Relaxed surfaces of NbSi2Ba2 (Ibam)

Miller indices refer to the conventional cell with roughly a = 7.0 Å, b = 13.4 Å, c = 6.5 Å. A slab's termination, or an adsorbate's site, needn't be the most stable one. Unless it was free, the lattice is the bulk crystal's, which may come from another functional.

A (010) slab (16 Ba, 8 Nb and 16 Si atoms), relaxed in r2SCAN+rVV10:
40
Lattice="6.5389 0 0 0 14.5121 0 0 0 26.605" pbc="T T F"
Ba 3.269 1.378 7.924
Ba 0 5.878 7.924
Ba 3.269 8.634 7.924
Ba 0 13.134 7.924
Si 0 2.205 8.563
Si 3.269 5.049 8.562
Si 0 9.461 8.563
Si 3.269 12.306 8.562
Nb 1.635 3.628 9.951
Nb 4.904 3.628 9.951
Nb 1.635 10.884 9.951
Nb 4.904 10.884 9.951
Si 3.269 2.203 11.3
Si 0 5.054 11.3
Si 3.269 9.459 11.3
Si 0 12.31 11.3
Ba 0 1.207 11.937
Ba 3.269 6.051 11.935
Ba 0 8.463 11.937
Ba 3.269 13.307 11.935
Ba 3.269 2.421 14.668
Ba 0 4.833 14.67
Ba 3.269 9.677 14.668
Ba 0 12.089 14.67
Si 0 1.425 15.305
Si 3.269 5.83 15.305
Si 0 8.681 15.305
Si 3.269 13.086 15.305
Nb 1.635 0 16.654
Nb 4.904 0 16.654
Nb 1.635 7.256 16.654
Nb 4.904 7.256 16.654
Si 3.269 1.423 18.042
Si 0 5.835 18.043
Si 3.269 8.679 18.042
Si 0 13.091 18.043
Ba 0 2.25 18.681
Ba 3.269 5.006 18.681
Ba 0 9.506 18.681
Ba 3.269 12.262 18.681

A (110) slab (8 Ba, 4 Nb and 8 Si atoms), relaxed in r2SCAN+rVV10:
20
Lattice="6.5389 0 0 -3.2695 7.6746 0 0 0 28.338" pbc="T T F"
Ba 0 4.037 8.147
Si 3.269 4.002 9.149
Ba 3.269 0.603 9.804
Si 0 1.599 10.371
Nb 1.64 3.444 11.033
Nb 4.899 3.444 11.033
Si 0 5.356 11.521
Ba 3.269 6.389 12.02
Si 3.269 2.897 12.92
Ba 0 2.818 14.082
Ba 0 7.473 14.256
Si 3.269 7.394 15.418
Ba 3.269 3.902 16.319
Si 0 4.934 16.817
Nb -1.64 6.846 17.306
Nb 1.64 6.846 17.306
Si 3.269 1.017 17.966
Ba 0 2.013 18.533
Si 3.269 6.289 19.189
Ba 0 6.254 20.191

A (130) slab (16 Ba, 8 Nb and 16 Si atoms), relaxed in r2SCAN+rVV10:
40
Lattice="6.5389 0 0 -3.2695 12.814 0 0 0 33.2572" pbc="T T F"
Ba 0 0.828 8.114
Si 3.269 0.73 9.104
Ba 0 10.271 10.429
Si 3.269 11.278 10.594
Nb 1.629 0.408 11.033
Nb 4.91 0.408 11.033
Si 0 2.36 11.184
Ba 3.269 3.511 11.209
Ba 3.269 8.14 11.904
Si 0 7.613 12.807
Si 3.269 0.057 12.952
Ba 0 4.057 14.039
Ba 3.269 12.349 14.044
Si 3.269 5.23 14.167
Nb -1.629 7.117 14.727
Nb 1.629 7.117 14.727
Ba 0 10.237 15.112
Si 3.269 9.034 15.208
Ba 3.269 2.088 15.608
Si 0 6.501 16.594
Si 0 1.614 16.668
Ba 3.269 6.028 17.653
Si 0 11.895 18.054
Ba 3.269 10.692 18.151
Nb 1.628 0.998 18.534
Nb 4.91 0.998 18.534
Si 3.269 2.886 19.094
Ba 0 4.058 19.222
Ba 0 8.579 19.218
Si 3.269 8.058 20.31
Si 0 0.502 20.455
Ba 0 12.79 21.358
Ba 3.269 4.605 22.052
Si 0 5.756 22.078
Nb -1.629 7.707 22.229
Nb 1.629 7.707 22.229
Si 0 9.652 22.668
Ba 3.269 10.659 22.834
Si 3.269 7.386 24.158
Ba 0 7.288 25.148
